Relaxed structures: amorphous SiO2/HfO2 with an oxide layer of 50% Al and 50% Tb

Each slab has the added oxide between SiO2 below and HfO2 above. Learned potentials melted, quenched and relaxed it. DFT then relaxed only its middle, for up to 12 steps.

A slab (Al4Hf24O108Si24Tb4), relaxed in r2SCAN:
164
Lattice="10.5 0 0 0 10.5 0 0 0 29" pbc="T T F"
O 5.556 5.339 5.386
O 2.915 6.08 5.413
O 3.831 10.454 5.426
O 4.749 7.971 5.507
O 6.627 9.704 5.53
O 1.243 9.675 5.661
O 7.293 3.114 5.939
Si 4.431 6.442 5.892
O 9.223 9.119 5.928
O 1.045 4.351 6.047
O 0.517 7.113 6.045
Si 5.069 9.499 5.965
Si 2.395 0.167 6.224
O 1.891 1.73 6.279
O 9.864 2.401 6.35
Si 1.555 5.878 6.303
Si 6.113 4.17 6.385
Si 0.204 8.68 6.437
Si 7.862 9.688 6.606
Si 0.844 2.901 6.783
Si 8.362 2.306 6.916
O 4.822 3.277 6.857
O 8.015 0.734 7.095
O 4.457 6.346 7.506
O 5.171 9.845 7.565
O 6.718 4.893 7.724
O 2.683 10.059 7.711
O 7.599 8.615 7.821
O 1.917 5.953 7.884
O 0.293 8.938 8.044
Si 4.509 2.993 8.437
O 8.348 3.036 8.387
O 0.941 3.118 8.397
Si 4.021 10.445 8.546
O 3.85 1.557 8.636
Si 3.371 5.82 8.569
Si 7.117 3.914 8.967
O 3.652 4.265 8.986
O 5.869 2.972 9.322
Si 7.089 8.359 9.371
O 5.552 7.872 9.639
Si 0.38 8.938 9.654
O 3.304 6.789 9.847
Si 1.007 3.041 10.031
O 8.008 7.215 10.084
O 3.898 10.228 10.126
O 0.747 7.448 10.175
O 9.534 9.566 10.243
O 7.062 9.732 10.239
O 1.424 10.029 10.172
O 1.121 4.64 10.291
O 7.677 4.696 10.258
O 2.247 2.059 10.474
Si 2.542 0.491 10.766
Si 4.466 7.451 10.75
O 10.335 2.422 10.957
Si 0.867 6.064 11.017
Si 8.209 5.961 11.12
Si 8.332 10.066 11.188
O 8.246 1.136 11.534
O 9.806 5.961 11.595
O 4.991 6.18 11.659
O 3.96 8.428 11.928
Si 9.298 2.228 12.232
O 1.995 6.041 12.168
O 2.691 0.299 12.353
Al 3.57 5.287 12.536
O 8.373 9.048 12.463
O 7.475 6.101 12.563
O 8.901 3.693 12.726
O 3.766 3.639 12.906
Si 3.386 9.485 13.062
Al 5.919 6.606 13.24
O 9.626 1.43 13.624
O 4.649 10.171 13.767
Tb 9.854 5.246 13.965
O 4.379 6.086 14.005
Si 8.235 8.505 13.986
O 2.317 8.808 14.033
O 6.668 7.919 14.208
Tb 4.486 2.143 14.282
O 6.555 1.465 14.547
O 9.447 7.523 14.498
Al 8.295 1.155 14.73
O 1.464 5.803 14.867
O 8.153 9.839 14.907
Al 3.2 5.646 15.283
Tb 1.224 7.893 15.548
Tb 5.911 9.961 15.471
O 9.241 4.327 15.792
O 3.872 4.12 15.881
O 4.154 0.852 16.112
O 8.508 1.41 16.441
O 3.195 7.057 16.372
Hf 9.467 4.354 17.644
O 0.113 9.26 17.602
O 0.183 6.138 17.704
O 5.356 9.307 17.709
O 5.483 2.363 17.819
Hf 4.292 4.074 17.805
O 5.379 5.943 17.786
O 8.147 6.037 17.792
O 8.043 9.271 17.751
O 2.84 9.406 17.755
Hf 9.298 0.495 17.894
O 10.378 2.398 17.908
Hf 3.972 0.707 18.056
Hf 3.999 7.636 18.11
O 2.898 2.612 18.227
Hf 9.195 7.673 18.246
O 2.952 5.337 18.584
O 7.899 3.906 18.984
O 7.832 0.747 19.276
Hf 1.255 2.276 19.334
Hf 6.705 5.864 19.261
Hf 1.452 9.41 19.266
Hf 6.656 9.384 19.299
Hf 6.658 2.399 19.383
Hf 1.34 6.003 19.379
O 2.545 7.684 19.532
O 2.5 0.604 19.559
O 0.025 0.552 19.736
O 0.353 4.194 19.736
O 7.813 7.655 19.695
O 5.307 0.576 19.767
O 5.398 4.156 19.795
O 0.018 7.708 19.814
O 5.327 7.652 19.775
O 1.238 2.392 21.455
O 6.488 2.392 21.453
O 1.24 5.892 21.457
O 6.489 5.894 21.454
O 1.242 9.387 21.459
O 6.49 9.39 21.455
O 3.962 2.4 21.648
O 9.211 2.391 21.647
O 3.962 9.398 21.65
O 9.213 9.392 21.65
O 3.96 5.903 21.651
O 9.212 5.895 21.651
Hf 5.077 0.648 21.936
Hf 10.328 0.643 21.937
Hf 10.327 4.144 21.937
Hf 5.077 4.151 21.936
Hf 5.079 7.649 21.939
Hf 10.331 7.644 21.942
Hf 2.491 2.398 23.039
Hf 7.739 2.392 23.037
Hf 2.491 5.899 23.043
Hf 7.742 5.893 23.04
Hf 2.494 9.396 23.044
Hf 7.743 9.392 23.04
O 1.196 0.648 23.412
O 6.444 0.646 23.411
O 1.195 4.149 23.413
O 6.445 4.147 23.411
O 1.2 7.643 23.418
O 6.45 7.644 23.413
O 3.637 0.65 23.461
O 8.887 0.642 23.462
O 8.887 4.141 23.46
O 3.638 4.15 23.463
O 8.892 7.644 23.468
O 3.643 7.651 23.47

A slab (Al4Hf24O108Si24Tb4), relaxed in r2SCAN:
164
Lattice="10.5 0 0 0 10.5 0 0 0 29" pbc="T T F"
O 7.792 6.409 5.404
O 9.318 0.576 5.518
O 5.131 6.697 5.512
O 0.735 9.336 5.542
O 4.4 3.028 5.594
O 6.5 4.325 5.557
O 9.634 3.344 5.688
O 7.236 1.981 5.843
O 1.735 3.892 5.779
O 2.828 7.731 5.801
O 10.344 5.91 5.895
Si 6.416 5.857 5.979
Si 8.843 1.992 6.178
Si 5.953 2.95 6.159
O 9.013 8.357 6.157
Si 0.259 4.372 6.298
Si 9.833 9.723 6.254
Si 9.035 6.769 6.359
Si 2.049 9.017 6.399
Si 3.193 3.701 6.507
O 2.794 10.474 6.506
Si 3.943 6.858 6.614
O 3.531 5.275 6.988
O 3.059 2.506 7.629
O 6.294 5.914 7.608
O 9.304 1.963 7.747
O 5.747 2.725 7.748
Si 2.815 0.906 7.859
O 0.318 4.396 7.926
O 8.743 6.346 7.932
O 4.352 7.884 7.851
O 1.593 8.544 7.882
O 9.842 10.011 7.854
O 1.346 0.961 8.55
Si 10.226 0.905 8.581
O 3.918 0.04 8.744
Si 7.461 5.685 8.71
O 7.516 4.09 9.027
Si 4.338 8.98 9.045
Si 6.507 2.808 9.16
Si 0.585 5.001 9.462
O 1.203 6.568 9.522
Si 1.575 8.167 9.489
O 7.113 1.389 9.615
O 5.758 9.091 9.742
O 7.058 6.512 10.024
O 9.847 0.908 10.129
O 3.164 8.323 10.069
O 5.354 3.194 10.218
O 1.581 3.923 10.275
O 9.698 5.116 10.272
Al 6.397 0.038 10.478
O 0.829 9.244 10.509
Si 0.402 0.254 11.209
O 1.686 1.308 11.202
O 5.037 0.724 11.343
Si 2.049 2.872 11.462
Si 6.38 6.327 11.465
Si 5.072 2.307 11.555
O 4.864 5.855 11.691
Al 8.985 5.035 11.824
O 7.546 10.085 11.768
O 3.606 2.911 11.984
O 6.305 7.811 12.171
O 7.35 5.364 12.316
Tb 3.856 7.673 12.377
O 9.288 3.406 12.539
O 10.131 0.332 12.595
O 6.247 2.691 12.622
Si 7.46 8.815 12.788
O 1.37 3.345 12.865
Tb 8.28 1.489 13.032
O 2.161 6.59 13.043
O 10.179 5.613 13.058
O 8.826 8.01 13.051
Si 0.04 4.035 13.437
Tb 5.382 4.435 13.861
O 6.777 9.382 14.132
O 4.298 6.675 14.381
Hf 10.236 7.417 14.369
Si 2.775 6.05 14.461
O 1.098 8.88 14.468
O 2.751 0.558 14.633
O 3.129 4.46 14.61
O 4.848 2.494 14.962
O 0.005 3.815 14.983
O 8.53 2.06 15.176
Hf 2.933 2.461 15.197
Si 1.761 10.015 15.428
O 6.777 4.851 15.456
O 1.604 6.424 15.544
O 9.346 6.288 15.742
Al 7.208 9.009 15.769
O 8.983 8.974 15.811
O 0.583 0.503 15.964
Hf 8.818 4.007 16.16
Hf 9.186 0.544 16.494
O 7.103 0.032 16.578
O 2.61 9.284 16.626
O 6.88 7.585 16.738
Al 6.47 5.89 16.832
Tb 5.703 1.639 16.863
O 3.3 2.314 17.094
O 7.384 2.879 17.432
O 10.145 3.31 17.417
Hf 1.551 6.896 17.543
O 3.59 7.14 17.529
O 0.204 8.42 17.498
Hf 8.932 7.328 17.627
O 7.927 5.415 17.8
O 5.486 5.171 18.132
O 10.358 5.972 18.226
O 4.646 0.256 18.285
O 9.557 0.418 18.381
Hf 3.551 9.103 18.453
O 2.203 5.284 18.708
Hf 3.333 1.679 19.026
Hf 7.025 3.921 19.046
O 2.115 0.044 19.072
Hf 0.262 4.148 19.055
Hf 4.012 6.071 19.128
Hf 0.196 9.583 19.187
O 5.276 2.786 19.406
O 1.907 8.039 19.41
O 9.024 8.245 19.425
O 1.75 2.813 19.537
O 4.926 7.889 19.487
O 8.878 3.524 19.647
O 0.082 1.296 21.145
O 3.579 1.297 21.144
O 7.08 1.297 21.146
O 0.082 6.547 21.136
O 3.582 6.548 21.136
O 7.083 6.548 21.138
O 0.082 3.822 21.334
O 3.578 3.822 21.331
O 7.08 3.824 21.334
O 0.081 9.074 21.334
O 3.587 9.075 21.333
O 7.085 9.077 21.331
Hf 1.83 2.705 21.627
Hf 5.329 2.708 21.624
Hf 8.83 2.708 21.625
Hf 1.834 7.96 21.617
Hf 5.335 7.96 21.617
Hf 8.832 7.959 21.62
Hf 0.082 0.042 22.728
Hf 3.584 0.043 22.727
Hf 7.083 0.043 22.728
Hf 0.083 5.295 22.722
Hf 3.581 5.295 22.72
Hf 7.082 5.296 22.722
O 1.829 1.336 23.102
O 5.327 1.34 23.1
O 8.834 1.338 23.1
O 8.83 4.148 23.149
O 5.329 4.15 23.146
O 1.83 6.588 23.089
O 5.332 6.591 23.091
O 8.834 6.589 23.094
O 1.834 9.393 23.147
O 5.337 9.396 23.149
O 1.832 4.146 23.151
O 8.83 9.394 23.152

A slab (Al4Hf24O108Si24Tb4), relaxed in r2SCAN:
164
Lattice="10.5 0 0 0 10.5 0 0 0 29" pbc="T T F"
O 3.676 7.601 5.319
O 5.307 5.463 5.534
O 3.082 10.198 5.452
O 2.122 2.226 5.615
O 2.661 4.949 5.609
O 0.123 4.007 5.81
O 5.762 9.239 5.825
Si 3.829 6.07 5.916
O 0.396 0.261 6.043
Si 4.127 9.036 5.998
O 7.866 4.524 6.067
O 7.292 7.121 6.059
O 8.358 9.813 6.122
Si 1.979 0.696 6.191
O 8.884 2.026 6.168
Si 1.704 3.715 6.172
Si 6.698 5.622 6.415
Si 9.169 3.607 6.493
Si 7.172 8.71 6.491
Si 9.377 0.523 6.621
O 3.804 6.419 7.499
O 4.008 9.13 7.614
O 2.336 0.606 7.786
O 1.901 3.538 7.774
O 6.119 5.39 7.966
O 9.402 3.874 8.078
O 7.287 8.563 8.125
O 9.405 0.626 8.248
O 8.967 6.445 8.361
Si 3.455 10.267 8.61
Si 4.685 5.792 8.69
Si 9.754 5.168 8.983
O 0.86 5.498 9.035
Si 8.414 7.812 9.036
O 4.608 0.813 9.132
Si 2.046 4.333 9.168
O 3.663 4.672 9.329
O 9.679 8.786 9.265
O 4.784 6.997 9.74
Si 9.611 10.35 9.67
O 3.19 9.337 9.913
O 6.512 2.074 10.339
O 1.658 3.34 10.375
O 9.154 4.933 10.441
O 7.693 7.577 10.447
O 8.293 0.2 10.542
Si 5.019 1.567 10.475
O 0.372 0.164 10.639
Si 4.07 8.151 10.64
O 5.407 8.821 11.313
Si 7.673 1.45 11.353
O 8.75 2.615 11.562
O 4.18 1.886 11.718
O 3.04 7.446 11.653
Si 6.743 7.941 11.7
Si 9.219 4.127 11.817
Si 1.522 3.274 12.007
Si 0.808 0.209 12.226
O 6.257 6.475 12.23
O 0.382 7.504 12.343
O 0.18 4.081 12.434
O 1.312 1.725 12.48
Si 1.859 8.007 12.636
O 2.028 9.671 12.564
O 6.965 1.014 12.692
O 2.696 4.015 12.755
O 7.596 8.694 12.844
O 8.345 4.961 12.891
O 10.118 10.251 13.241
Si 6.919 5.565 13.4
Tb 4.208 3.052 13.784
Al 7.045 10.143 13.793
O 5.852 4.521 13.943
Tb 9.452 7.35 13.968
O 2.279 7.654 14.168
O 5.427 9.936 14.314
O 7.346 6.531 14.632
Si 9.885 10.191 14.923
O 8.292 10.38 14.993
O 3.121 1.616 15.055
O 0.087 5.821 15.152
Tb 3.659 9.854 15.226
O 3.547 4.855 15.412
O 0.521 0.626 15.5
O 10.266 8.682 15.509
Hf 2.151 6.236 15.603
Al 1.562 1.927 15.787
Al 9.633 4.51 15.94
Tb 5.508 5.962 15.883
O 0.443 3.277 15.983
O 7.926 4.016 16.092
O 3.901 7.528 16.051
O 4.847 9.908 17.349
O 2.09 1.919 17.543
O 5.494 2.061 17.5
O 1.818 7.049 17.451
O 5.453 4.599 17.627
O 2.086 9.578 17.62
O 9.772 4.899 17.663
O 9.376 10.047 17.681
Hf 7.242 3.133 17.79
O 2.181 4.452 17.832
O 9.109 2.304 17.925
O 5.847 7.334 17.851
O 8.825 7.463 17.901
Hf 0.138 8.522 17.874
Hf 3.751 8.298 17.963
Hf 3.838 3.146 18.073
Hf 0.421 3.174 18.15
Al 7.314 8.067 18.568
Hf 5.492 0.449 19.014
Hf 2.074 0.403 19.21
Hf 9.075 0.666 19.215
O 7.199 1.55 19.261
Hf 1.961 5.824 19.271
Hf 5.615 5.765 19.322
Hf 9.128 5.877 19.293
O 3.776 6.793 19.338
O 3.801 1.604 19.396
O 0.32 7 19.447
O 0.445 1.629 19.51
O 7.386 4.349 19.451
O 7.187 9.544 19.489
O 3.983 4.274 19.728
O 3.827 9.54 19.691
O 0.411 9.577 19.668
O 0.373 4.406 19.787
O 7.329 6.818 19.823
O 2.098 0.201 21.348
O 5.598 0.203 21.343
O 9.089 0.202 21.345
O 2.1 5.452 21.353
O 5.603 5.455 21.354
O 9.092 5.453 21.356
O 2.103 2.923 21.541
O 5.6 2.926 21.547
O 9.098 2.927 21.544
O 2.102 8.173 21.544
O 5.604 8.173 21.547
O 9.101 8.173 21.544
Hf 0.351 4.04 21.833
Hf 3.852 4.04 21.835
Hf 7.349 4.043 21.838
Hf 0.35 9.288 21.829
Hf 3.853 9.287 21.828
Hf 7.351 9.289 21.828
Hf 5.599 1.449 22.931
Hf 2.101 1.451 22.931
Hf 9.097 1.452 22.93
Hf 2.102 6.703 22.936
Hf 5.603 6.702 22.941
Hf 9.1 6.703 22.94
O 0.343 0.155 23.301
O 3.853 0.153 23.301
O 7.346 0.156 23.302
O 0.352 5.406 23.308
O 3.851 5.405 23.31
O 7.348 5.406 23.318
O 0.352 2.596 23.354
O 3.848 2.595 23.36
O 7.349 2.598 23.36
O 0.351 7.849 23.359
O 3.852 7.848 23.358
O 7.354 7.851 23.363

A slab (Al4Hf24O108Si24Tb4), relaxed in r2SCAN:
164
Lattice="10.5 0 0 0 10.5 0 0 0 29" pbc="T T F"
O 2.317 4.683 5.226
O 4.77 3.497 5.419
O 10.159 4.002 5.388
O 4.715 6.122 5.497
O 7.372 3.883 5.778
Si 3.841 4.795 5.818
O 1.594 2.268 6
Si 1.159 3.825 6.015
O 6.919 7.622 6.03
O 6.469 1.469 6.252
Si 6.066 3.047 6.303
Si 8.874 3.632 6.34
O 2.811 0.039 6.372
O 8.157 9.908 6.373
Si 5.41 7.195 6.507
O 8.982 2.022 6.633
O 4.389 8.449 6.575
O 9.612 7.793 6.787
Si 7.846 0.887 6.929
Si 8.081 8.376 6.914
Si 2.26 1.358 7.149
Si 3.17 9.232 7.266
O 3.602 4.779 7.418
O 1.856 8.238 7.432
O 1.033 4.197 7.601
O 8.996 4.578 7.663
O 5.712 3.369 7.874
Si 0.318 7.854 7.908
O 3.384 2.216 7.961
O 5.585 6.609 8.022
O 1.217 0.791 8.251
Si 4.162 3.597 8.36
O 7.768 0.681 8.515
Si 10.361 4.846 8.515
O 7.567 8.204 8.474
O 3.718 9.927 8.642
O 0.245 6.421 8.681
O 10.392 9.069 8.884
Si 6.426 7.348 9.206
Si 0.606 10.427 9.451
O 3.81 3.928 9.86
O 10.041 4.044 9.914
O 5.68 0.635 10.019
Si 7.247 1.058 9.964
O 5.477 8.419 9.969
Si 4.696 9.841 9.961
O 7.652 2.631 10.157
O 7.136 6.318 10.193
O 8.205 0.118 10.88
O 0.784 0.467 10.882
Si 8.859 3.441 10.9
Si 3.233 4.286 11.346
O 3.795 9.836 11.295
O 2.166 5.527 11.376
Si 7.831 6.204 11.68
O 9.546 2.209 11.828
O 8.247 4.619 11.79
O 2.531 2.924 11.954
O 9.083 7.129 12.017
O 4.54 4.827 12.107
Si 8.585 0.844 12.295
Al 2.168 6.631 12.698
O 6.694 6.669 12.728
O 3.788 7.586 12.709
O 7.22 1.486 12.769
Hf 1.007 2.075 12.831
Si 3.893 9.306 12.828
Al 5.058 6.251 12.911
O 1.013 7.864 13.211
O 9.419 10.421 13.281
O 0.321 3.816 13.352
O 2.49 9.943 13.494
O 5.157 9.752 13.662
Tb 9.138 8.195 13.882
O 4.462 2.637 14.323
O 2.233 5.759 14.254
Si 1.608 8.86 14.368
Tb 6.176 1.059 14.546
O 4.898 5.545 14.53
O 1.303 1.706 14.798
Si 5.247 3.955 14.88
O 6.815 3.615 14.981
Hf 0.451 4.89 14.967
O 2.804 8.176 15.245
O 0.336 9.239 15.317
O 10.161 6.669 15.417
O 7.6 7.817 15.508
O 8.245 1.336 15.783
Hf 3.304 6.103 15.997
O 4.715 0.537 16.203
Tb 3.055 2.083 16.222
Al 7.971 3.017 16.169
O 9.564 3.869 16.222
O 4.915 7.445 16.242
O 4.453 4.111 16.348
O 1.764 4.622 16.436
Tb 10.383 0.808 16.5
Si 6.521 7.541 16.64
Hf 3.973 9.32 16.675
O 2.351 10.476 17.074
Hf 0.003 7.708 17.185
O 6.303 9.017 17.436
O 2.165 7.579 17.516
O 6.859 3.141 17.597
O 6.652 6.165 17.587
O 1.406 2.416 17.782
Hf 0.066 3.91 18.042
O 0.115 9.597 17.985
O 0.411 5.944 18.195
O 9.38 2.108 18.3
Hf 5.143 4.229 18.265
O 3.79 5.721 18.259
O 8.882 7.489 18.298
O 3.917 2.788 18.742
O 4.013 9.445 18.785
Hf 1.885 9.735 18.99
O 8.945 4.474 19.238
Hf 2.115 6.221 19.205
Hf 7.826 2.668 19.32
Hf 7.825 6.223 19.275
Hf 5.944 9.593 19.278
Al 2.326 2.567 19.478
O 6.639 0.936 19.735
O 1.501 4.21 19.726
O 6.446 4.417 19.822
O 1.591 0.98 19.859
O 6.513 7.81 19.875
O 1.379 7.96 19.875
O 7.846 2.65 21.461
O 2.595 2.653 21.458
O 7.843 6.149 21.46
O 2.591 6.16 21.456
O 7.848 9.644 21.461
O 2.597 9.651 21.453
O 0.07 2.653 21.649
O 0.066 6.153 21.649
O 0.071 9.652 21.648
O 5.322 2.651 21.655
O 5.317 6.151 21.652
O 5.322 9.651 21.654
Hf 1.187 0.902 21.939
Hf 6.437 0.9 21.947
Hf 1.184 4.405 21.94
Hf 6.434 4.403 21.945
Hf 1.187 7.903 21.937
Hf 6.436 7.901 21.945
Hf 9.102 2.65 23.042
Hf 3.85 2.65 23.042
Hf 3.847 6.152 23.04
Hf 9.1 6.151 23.041
Hf 3.85 9.65 23.039
Hf 9.105 9.648 23.041
O 2.559 0.903 23.41
O 7.811 0.903 23.416
O 2.555 4.407 23.411
O 7.809 4.403 23.415
O 2.558 7.907 23.411
O 7.809 7.9 23.418
O 4.999 0.9 23.468
O 10.251 0.9 23.462
O 4.996 4.402 23.468
O 10.249 4.402 23.465
O 4.998 7.899 23.467
O 10.251 7.901 23.464

A slab (Al4Hf24O108Si24Tb4), relaxed in r2SCAN:
164
Lattice="10.5 0 0 0 10.5 0 0 0 29" pbc="T T F"
O 1.498 8.148 5.206
O 4.139 8.991 5.336
O 9.318 9.075 5.308
O 3.448 6.298 5.626
O 6.758 9.815 5.575
Si 2.994 7.885 5.809
Si 0.307 8.926 5.997
O 0.81 10.486 6.1
Si 8.231 9.89 6.234
Si 5.265 9.789 6.262
O 5.073 0.924 6.436
O 8.931 0.849 6.626
O 4.364 3.748 6.667
O 0.397 2.699 6.878
Si 3.603 5.219 6.887
Si 0.012 1.104 6.989
Si 4.455 2.186 7.273
O 2.082 4.79 7.317
O 2.825 8.132 7.417
O 10.45 8.149 7.415
O 2.952 1.601 7.472
O 5.263 8.869 7.639
O 8.076 9.159 7.667
Si 1.056 3.74 7.987
O 4.382 6.175 7.995
O 8.307 6.559 8.086
Si 9.045 8.014 8.245
Si 4.171 7.804 8.275
O 0.596 0.721 8.487
O 5.297 2.321 8.672
Si 2.056 1.378 8.805
O 6.665 4.502 8.787
O 10.365 4.466 8.793
O 1.825 2.934 9.195
Si 7.571 5.728 9.301
Si 6.161 3.236 9.649
O 2.894 0.515 9.832
O 3.881 7.984 9.827
O 9.206 8.205 9.917
O 6.532 6.709 10.139
O 7.222 2.374 10.447
Si 10.144 4.633 10.426
O 8.614 5.217 10.436
O 5.082 3.837 10.695
O 7.23 9.724 10.944
O 10.289 3.105 10.971
Si 8.386 8.715 11.27
Si 2.949 0.481 11.45
O 0.545 5.589 11.373
Si 3.636 8.004 11.412
Si 6.245 6.865 11.726
O 2.724 9.345 11.701
Tb 6.504 0.996 11.868
O 4.374 0.87 11.979
O 1.614 1.265 11.956
O 2.708 6.871 12.056
O 5.113 7.988 12.071
Si 0.41 2.34 12.242
Si 5.007 4.132 12.256
O 7.624 7.523 12.32
Tb 0.826 8.146 12.436
O 5.843 5.527 12.522
O 9.404 9.129 12.454
O 3.466 4.158 12.59
O 9.646 1.445 12.753
O 5.795 3.002 13.144
Hf 1.861 5.121 13.09
O 0.838 3.413 13.359
O 7.608 0.404 14.012
O 0.321 6.713 14.018
O 1.702 9.031 14.143
Si 8.941 1.339 14.179
O 8.189 2.835 14.431
Tb 7.781 8.711 14.457
Al 6.32 2.843 14.76
O 2.65 5.424 14.844
O 8.903 5.667 15.22
O 3.861 10.335 15.172
O 9.953 0.843 15.309
Si 2.65 9.304 15.353
Si 8.445 4.159 15.533
Si 10.17 6.703 15.497
O 6.817 4.221 15.774
O 5.419 2.034 15.966
O 9.318 8.057 16.047
O 6.282 8.521 15.952
Al 0.863 1.085 16.275
O 2.355 2.078 16.295
Al 2.504 6.185 16.329
O 3.019 7.951 16.319
Al 3.959 1.152 16.365
O 9.547 3.462 16.416
O 1.745 10.051 16.549
O 0.756 6.438 16.666
O 3.306 5.156 17.647
Tb 5.984 3.437 17.843
Hf 5.854 8.922 17.782
O 4.161 10.352 17.828
O 0.398 1.723 17.877
O 7.615 10.035 17.93
O 7.671 2.117 18.015
O 4.068 2.385 18.103
Hf 2.196 3.131 18.113
O 7.856 4.736 18.096
Hf 9.081 8.647 18.192
O 0.586 4.343 18.297
Hf 2.485 8.866 18.257
Hf 9.302 3.249 18.401
O 0.451 9.382 18.442
O 7.195 7.597 18.572
O 4.365 7.771 18.665
O 9.513 7.027 19.294
O 2.015 7.146 19.258
Hf 3.853 5.995 19.456
Hf 0.475 0.585 19.629
Hf 7.518 0.813 19.589
Hf 4.193 0.968 19.648
Hf 0.579 5.793 19.619
Hf 7.674 5.951 19.57
O 2.187 1.871 19.691
O 5.706 5.113 19.729
O 9.369 1.841 19.924
O 5.873 2.054 19.854
O 9.142 9.813 20.045
O 2.45 9.901 20.006
O 5.788 9.98 19.964
O 9.301 4.622 20.131
O 2.381 4.651 20.083
O 0.552 0.567 21.711
O 4.037 0.559 21.705
O 7.557 0.561 21.71
O 0.554 5.816 21.706
O 4.053 5.812 21.709
O 7.535 5.815 21.71
O 0.547 3.293 21.908
O 4.046 3.283 21.892
O 7.542 3.289 21.898
O 0.552 8.539 21.898
O 4.05 8.535 21.9
O 7.554 8.539 21.908
Hf 2.3 4.406 22.189
Hf 5.792 4.408 22.193
Hf 9.295 4.404 22.191
Hf 5.8 9.65 22.189
Hf 2.301 9.657 22.191
Hf 9.304 9.658 22.197
Hf 0.548 1.82 23.294
Hf 4.044 1.819 23.287
Hf 7.545 1.822 23.289
Hf 0.552 7.072 23.288
Hf 4.049 7.069 23.293
Hf 7.548 7.068 23.295
O 2.296 0.528 23.666
O 5.795 0.528 23.653
O 9.302 0.53 23.668
O 2.302 2.971 23.717
O 5.792 2.969 23.717
O 9.29 2.969 23.716
O 2.302 5.779 23.66
O 5.794 5.776 23.671
O 9.297 5.779 23.657
O 2.299 8.221 23.719
O 5.799 8.218 23.72
O 9.304 8.219 23.72

A slab (Al4Hf24O108Si24Tb4), relaxed in r2SCAN:
164
Lattice="10.5 0 0 0 10.5 0 0 0 29" pbc="T T F"
O 9.98 6.447 5.209
O 8.835 9.25 5.23
O 8.344 1.584 5.636
O 1.002 4.284 5.555
Si 9.176 7.733 5.847
O 4.013 0.08 6.011
O 3.7 4.014 5.972
O 8.813 4.104 5.95
Si 10.143 5.045 6.049
O 7.734 7.048 6.04
O 5.351 8.254 6.003
O 2.123 1.965 6.076
Si 8.335 0.041 6.159
O 6.27 3.27 6.221
Si 2.203 3.553 6.381
O 1.362 9.98 6.434
Si 7.845 2.907 6.472
O 6.756 10.362 6.498
O 5.545 5.747 6.591
Si 5.262 9.753 6.627
Si 2.582 0.539 6.663
Si 6.294 7.138 6.72
Si 5.084 4.227 6.789
O 10.095 8.07 7.144
O 9.394 0.018 7.414
Si 0.196 9.522 7.5
O 10.331 5.324 7.652
O 1.98 3.914 7.969
O 7.871 2.614 8.087
O 4.989 9.603 8.214
O 2.798 0.661 8.262
O 6.611 7.559 8.268
O 4.756 4.007 8.358
Si 0.583 4.335 8.698
O 10.26 2.956 8.871
O 0.914 9.46 8.948
Si 5.603 8.462 9.142
Si 8.74 2.844 9.466
Si 1.997 0.057 9.583
O 4.36 7.626 9.773
Si 4.491 3.973 9.927
O 3.482 5.233 10.04
O 0.836 5.264 9.987
O 8.669 4.281 10.334
O 1.478 1.294 10.447
O 6.384 9.082 10.398
O 8.44 1.728 10.624
O 3.836 2.686 10.606
O 2.843 9.564 10.626
O 5.867 4.375 10.689
Si 2.16 5.446 10.875
Si 3.464 8.137 11.015
Al 2.338 2.435 11.474
O 2.395 6.974 11.485
O 6.666 6.732 11.629
Si 6.321 8.289 11.8
Si 8.953 4.456 11.922
O 2.057 4.265 11.994
Si 6.132 5.233 12.034
O 4.64 8.353 12.25
Si 8.754 1.625 12.262
O 9.578 3.067 12.528
O 9.771 5.702 12.541
O 9.532 0.278 12.629
O 7.489 4.543 12.71
O 7.272 9.088 12.771
O 2.139 1.731 13.033
O 4.929 5.287 13.043
O 7.532 1.823 13.35
Al 8.88 9.448 13.546
Tb 2.954 5.373 13.867
O 9.705 7.942 13.954
O 3.722 10.204 13.986
Si 9.846 6.341 14.089
Al 4.114 8.526 14.139
Si 3.047 1.151 14.179
Tb 6.141 0.307 14.374
O 4.361 2.088 14.368
O 2.978 7.349 14.391
O 0.674 5.629 14.755
Tb 8.016 3.646 14.876
O 8.593 5.861 15.037
O 5.626 8.635 14.964
O 8.053 9.863 15.026
O 0.054 2.985 15.456
O 2.143 1.086 15.605
O 2.78 4.041 15.65
O 6.165 4.13 15.676
Tb 7.477 7.956 15.848
Al 1.083 4.395 15.98
Si 0.64 1.622 16.101
Hf 4.614 3.062 16.167
O 10.084 0.459 16.269
O 5.91 1.228 16.306
O 5.211 7.164 17.611
O 1.076 1.934 17.691
O 0.607 4.471 17.655
O 0.244 7.162 17.72
O 7.736 9.527 17.711
O 7.955 4.318 17.81
O 4.596 4.384 17.808
O 4.134 1.933 17.87
O 7.89 6.865 17.854
O 7.905 1.543 18.066
Hf 9.484 0.231 18.208
Hf 6.12 0.403 18.184
Hf 2.635 0.541 18.173
Hf 6.218 5.487 18.185
O 4.164 9.777 18.171
Hf 9.562 5.633 18.266
O 1.086 9.835 18.396
Hf 4.536 8.044 19.25
Hf 0.745 8.085 19.345
Hf 0.894 3.159 19.426
Hf 7.791 8.212 19.44
Hf 7.926 2.999 19.453
Hf 4.331 3.195 19.494
O 6.139 9.344 19.647
O 9.469 9.303 19.626
O 2.582 4.089 19.727
O 6.198 4.14 19.748
O 2.645 7.408 19.709
O 6.026 1.611 19.814
O 9.747 1.59 19.791
O 9.649 4.164 19.751
O 2.57 1.463 19.888
O 6.155 6.75 19.902
O 9.566 6.794 19.947
O 0.863 2.732 21.542
O 4.361 2.731 21.545
O 7.866 2.735 21.548
O 0.867 7.981 21.555
O 4.376 7.985 21.553
O 7.872 7.986 21.558
O 0.868 0.207 21.736
O 4.367 0.208 21.743
O 7.868 0.212 21.749
O 0.868 5.46 21.741
O 4.367 5.461 21.74
O 7.867 5.462 21.747
Hf 2.616 1.326 22.027
Hf 6.116 1.327 22.034
Hf 9.619 1.327 22.03
Hf 2.618 6.577 22.035
Hf 6.119 6.578 22.039
Hf 9.619 6.58 22.04
Hf 0.865 3.99 23.125
Hf 4.364 3.991 23.127
Hf 7.866 3.992 23.131
Hf 0.869 9.245 23.132
Hf 4.369 9.243 23.134
Hf 7.869 9.244 23.139
O 2.614 2.701 23.495
O 6.115 2.701 23.501
O 9.616 2.703 23.499
O 2.621 7.952 23.504
O 6.119 7.954 23.509
O 9.619 7.953 23.512
O 2.616 5.141 23.556
O 6.113 5.14 23.562
O 9.618 5.142 23.56
O 2.616 10.394 23.558
O 6.116 10.394 23.563
O 9.622 10.395 23.56
